Relaxed structures: Sc8Te

Films of Sc8Te with (10-10) faces were cut to different thicknesses. Each has the bulk's composition, and bare surfaces. The in-plane lattice was held at the bulk's, and all atoms relaxed.

The (10-10) surface of Sc8Te (P-62m), 7.2 Å film, relaxed in r2SCAN:
9
Lattice="8.4775 0 0 0 3.5384 0 0 0 18.5433" pbc="T T F"
Sc 2.696 1.769 6.565
Sc 0.059 0 6.838
Sc 5.32 0 7.288
Sc 1.843 0 9.272
Te 4.199 1.769 9.272
Sc 7.48 1.769 9.272
Sc 5.32 0 11.255
Sc 0.059 0 11.706
Sc 2.696 1.769 11.978

The (10-10) surface of Sc8Te (P-62m), 7.2 Å film, relaxed in PBEsol:
9
Lattice="8.3654 0 0 0 3.4759 0 0 0 18.5433" pbc="T T F"
Sc 2.671 1.738 6.619
Sc 0.053 0 6.85
Sc 5.269 0 7.308
Sc 1.795 0 9.272
Te 4.142 1.738 9.272
Sc 7.357 1.738 9.272
Sc 5.269 0 11.235
Sc 0.053 0 11.693
Sc 2.671 1.738 11.924

The (10-10) surface of Sc8Te (P-62m), 14.5 Å film, relaxed in r2SCAN:
18
Lattice="8.4775 0 0 0 3.5384 0 0 0 25.788" pbc="T T F"
Sc 2.715 1.769 6.545
Sc 0.081 0 6.729
Sc 5.332 0 7.262
Sc 1.844 0 9.205
Sc 7.494 1.769 9.15
Te 4.215 1.769 9.274
Sc 5.412 0 11.29
Sc 8.461 0 11.64
Sc 2.594 1.769 12.067
Sc 6.833 1.769 13.721
Sc 4.222 0 14.148
Sc 1.173 0 14.498
Te 8.453 1.769 16.514
Sc 6.083 0 16.583
Sc 3.255 1.769 16.638
Sc 1.094 0 18.526
Sc 4.32 0 19.059
Sc 6.954 1.769 19.243

The (10-10) surface of Sc8Te (P-62m), 14.5 Å film, relaxed in PBEsol:
18
Lattice="8.3654 0 0 0 3.4759 0 0 0 25.788" pbc="T T F"
Sc 2.692 1.738 6.649
Sc 0.073 0 6.792
Sc 5.28 0 7.328
Sc 1.801 0 9.245
Sc 7.369 1.738 9.194
Te 4.16 1.738 9.324
Sc 5.348 0 11.329
Sc 8.348 0 11.653
Sc 2.574 1.738 12.052
Sc 6.757 1.738 13.736
Sc 4.165 0 14.135
Sc 1.165 0 14.459
Sc 5.984 0 16.543
Te 8.343 1.738 16.464
Sc 3.186 1.738 16.594
Sc 1.098 0 18.46
Sc 4.256 0 18.996
Sc 6.875 1.738 19.139

The (10-10) surface of Sc8Te (P-62m), 21.7 Å film, relaxed in r2SCAN:
27
Lattice="8.4775 0 0 0 3.5384 0 0 0 33.0326" pbc="T T F"
Sc 2.719 1.769 6.496
Sc 0.085 0 6.68
Sc 5.336 0 7.213
Sc 7.499 1.769 9.102
Sc 1.845 0 9.157
Te 4.215 1.769 9.224
Sc 5.417 0 11.235
Sc 8.463 0 11.596
Sc 2.593 1.769 12.02
Sc 6.838 1.769 13.681
Sc 4.234 0 14.075
Sc 1.177 0 14.458
Sc 6.103 0 16.516
Sc 3.264 1.769 16.516
Te 8.475 1.769 16.516
Sc 1.177 0 18.574
Sc 4.234 0 18.958
Sc 6.838 1.769 19.352
Sc 2.593 1.769 21.013
Sc 8.463 0 21.436
Sc 5.417 0 21.797
Te 4.215 1.769 23.809
Sc 1.845 0 23.875
Sc 7.499 1.769 23.93
Sc 5.336 0 25.82
Sc 0.085 0 26.352
Sc 2.719 1.769 26.537

The (10-10) surface of Sc8Te (P-62m), 21.7 Å film, relaxed in PBEsol:
27
Lattice="8.3654 0 0 0 3.4759 0 0 0 33.0326" pbc="T T F"
Sc 2.696 1.738 6.649
Sc 0.077 0 6.793
Sc 5.285 0 7.329
Sc 1.803 0 9.247
Sc 7.374 1.738 9.195
Te 4.161 1.738 9.323
Sc 5.354 0 11.323
Sc 8.351 0 11.659
Sc 2.572 1.738 12.052
Sc 6.762 1.738 13.744
Sc 4.176 0 14.108
Sc 1.168 0 14.469
Sc 6.005 0 16.516
Sc 3.19 1.738 16.516
Te 8.363 1.738 16.516
Sc 1.168 0 18.563
Sc 4.176 0 18.925
Sc 6.762 1.738 19.288
Sc 2.572 1.738 20.981
Sc 8.351 0 21.374
Sc 5.354 0 21.709
Te 4.161 1.738 23.71
Sc 1.803 0 23.786
Sc 7.374 1.738 23.837
Sc 5.285 0 25.704
Sc 0.077 0 26.239
Sc 2.696 1.738 26.384
